Relaxed surfaces of CaMgLiSiN3 (C2/m)

Miller indices refer to the conventional cell with roughly a = 5.6 Å, b = 9.8 Å, c = 6.0 Å, beta = 97.2°. A slab's termination, or an adsorbate's site, needn't be the most stable one. Unless it was free, the lattice is the bulk crystal's, which may come from another functional.

A (11-2) slab (8 Ca, 8 Li, 8 Mg, 24 N and 8 Si atoms), relaxed in r2SCAN:
56
Lattice="5.6395 0 0 0.538 10.8046 0 0 0 24.9015" pbc="T T F"
Li 4.507 2.95 7.587
N 2.761 4.244 7.948
Mg 2.075 2.31 7.964
Si 3.445 5.789 8.082
Ca 0.428 7.853 8.075
N 2.651 7.264 8.228
N 3.565 1.118 8.447
N 5.063 5.736 8.518
Ca 3.228 9.632 8.707
N 0.931 10.276 8.652
N 0.338 2.497 8.961
Mg 0.976 4.536 8.99
Si 5.158 0.955 9.07
Li 3.977 3.793 9.544
Li 2.178 7.001 10.223
Si 0.819 9.824 10.383
Mg 5.086 6.349 10.499
N 5.618 8.329 10.509
Ca 2.764 1.194 10.775
N 5.063 0.509 10.852
N 1.031 5.155 11.039
N 2.379 9.678 11.129
N 3.472 3.543 11.381
Ca 0.163 2.789 11.506
Mg 3.969 8.521 11.746
Si 2.563 5.016 11.807
N 3.466 6.489 11.765
Li 1.174 7.961 12.13
Li 4.643 0.111 12.771
N 2.352 1.583 13.136
Si 3.254 3.056 13.095
Mg 2.387 10.356 13.156
Ca 5.654 5.283 13.396
N 2.345 4.529 13.52
N 3.976 9.199 13.773
N 4.786 2.917 13.863
N 0.754 7.563 14.05
Ca 3.053 6.878 14.127
Mg 0.732 1.723 14.403
N 0.737 10.547 14.393
Si 5.536 9.053 14.518
Li 3.639 1.071 14.679
Li 1.841 4.279 15.358
Si 0.659 7.117 15.831
Mg 4.841 3.536 15.912
N 5.479 5.575 15.94
N 5.424 8.601 16.249
Ca 3.127 9.245 16.195
N 0.754 2.336 16.384
N 2.253 6.955 16.455
N 3.166 0.808 16.673
Ca 5.389 0.219 16.826
Si 2.372 2.283 16.819
Mg 3.742 5.762 16.937
N 3.056 3.828 16.954
Li 1.31 5.122 17.315

A (11-1) slab (6 Ca, 6 Li, 6 Mg, 18 N and 6 Si atoms), relaxed in r2SCAN:
42
Lattice="5.6395 0 0 -2.3706 7.271 0 0 0 25.4362" pbc="T T F"
Ca 0.145 2.247 7.415
N 3.512 2.815 7.593
N 0.947 4.357 7.933
Mg -0.604 5.594 7.898
Li 1.822 6.244 7.887
N 2.383 0.171 8.51
Si 2.534 3.941 8.499
Si 3.237 1.637 8.882
N 3.352 5.388 9.003
N 4.775 1.248 9.576
Mg -1.665 7.245 9.74
N 2.313 2.815 9.919
Li 1.224 6.598 9.982
Ca 0.028 3.591 10.109
Ca 3.059 4.72 11.404
N 0.737 5.509 11.534
Li 1.911 1.804 11.614
Mg 4.759 1.204 11.683
N -1.654 7.191 11.846
N -0.461 3.073 12.467
Si -0.137 6.723 12.496
Si 0.492 4.424 12.94
N 3.187 0.804 12.97
N 2.01 3.956 13.59
Li 0.815 2.073 13.822
Mg 3.607 2.673 13.753
N -0.382 5.639 13.902
Ca 2.936 6.428 14.032
Ca 2.698 0.285 15.327
N 0.413 1.062 15.517
Li -0.868 4.55 15.454
Mg 2.021 3.903 15.696
N 3.59 2.628 15.86
N 2.643 5.76 16.433
Si -0.511 2.24 16.555
N 0.343 3.706 16.926
Si -2.178 7.207 16.937
Li -1.467 4.904 17.549
Mg 0.96 5.554 17.538
N -0.592 6.791 17.503
N 4.854 1.062 17.843
Ca 2.581 1.629 18.022

A (110) slab (6 Ca, 6 Li, 6 Mg, 18 N and 6 Si atoms), relaxed in r2SCAN:
42
Lattice="5.6395 0 0 0.3603 5.9735 0 0 0 28.3896" pbc="T T F"
N 5.404 3.291 7.622
Li 1.016 1.688 7.751
Ca 3.649 4.967 7.883
Mg 4.06 2.193 8.482
N 1.219 5.741 8.546
Si 0.849 3.995 8.721
N 2.365 3.157 8.879
N 3.97 0.68 9.789
Si 5.903 5.953 10.024
N 5.674 4.21 10.354
Mg 2.309 1.799 10.486
Ca 3.231 4.759 10.911
Li 5.185 2.409 11.058
N 0.762 0.703 11.322
N 2.836 2.74 12.29
Li 4.142 1.058 12.645
Ca 0.706 4.654 12.679
Mg 1.287 1.593 13.087
N 3.995 5.195 13.277
Si 3.76 3.43 13.567
N 5.284 2.659 13.729
N 1.249 0.221 14.661
Si 3.133 5.423 14.822
N 2.898 3.658 15.113
Mg 5.246 1.286 15.303
Li 2.391 1.822 15.744
Ca 0.548 4.2 15.711
N 3.697 0.14 16.1
N 0.131 2.176 17.068
Li 1.348 0.471 17.332
Ca 3.662 4.095 17.478
Mg 4.224 1.081 17.904
N 1.219 4.644 18.036
Si 0.99 2.9 18.366
N 2.563 2.2 18.6
N 4.528 5.696 19.51
Si 0.404 4.858 19.669
N 5.674 3.113 19.844
Mg 2.473 0.687 19.907
Ca 3.244 3.886 20.507
Li 5.517 1.192 20.639
N 1.489 5.562 20.768

A (111) slab (6 Ca, 6 Li, 6 Mg, 18 N and 6 Si atoms), relaxed in r2SCAN:
42
Lattice="5.6395 0 0 -2.5483 8.0738 0 0 0 25.1019" pbc="T T F"
Li 4.519 1.645 7.465
N -0.406 3.495 7.743
Ca 2.914 3.793 8.18
N 2.595 1.456 8.321
Mg -1.274 8.023 8.378
Si -0.151 4.927 8.52
N -1.371 6.041 8.773
N 5.132 0.459 9.296
N 1.145 5.004 9.612
Si 3.584 1.148 9.685
Ca 0.6 2.514 9.695
Mg 2.529 6.517 9.781
Li -0.27 6.568 10.528
N 3.859 2.692 10.576
N 2.723 0.368 11.063
Li 4.196 4.544 11.098
Mg 1.461 4.686 11.708
N 2.912 6.172 11.796
Ca 0.348 0.503 11.927
Si 3.006 1.942 11.916
N 1.502 2.679 12.334
N -0.243 5.178 12.768
Si -1.747 5.916 13.186
Ca 0.911 7.355 13.175
N 3.987 1.686 13.306
Mg -0.203 3.171 13.394
Li 2.702 3.313 14.003
N -1.464 7.489 14.039
N 3.04 5.165 14.526
Li 1.528 1.289 14.574
Mg 4.369 1.34 15.321
Ca 0.659 5.343 15.407
Si 3.314 6.709 15.417
N 0.114 2.854 15.49
N 1.767 7.399 15.806
N 2.63 1.816 16.329
Si 1.409 2.93 16.582
Mg -0.015 7.908 16.723
N -1.337 6.402 16.781
Ca 3.984 4.064 16.922
N 1.665 4.362 17.359
Li 2.379 6.212 17.637
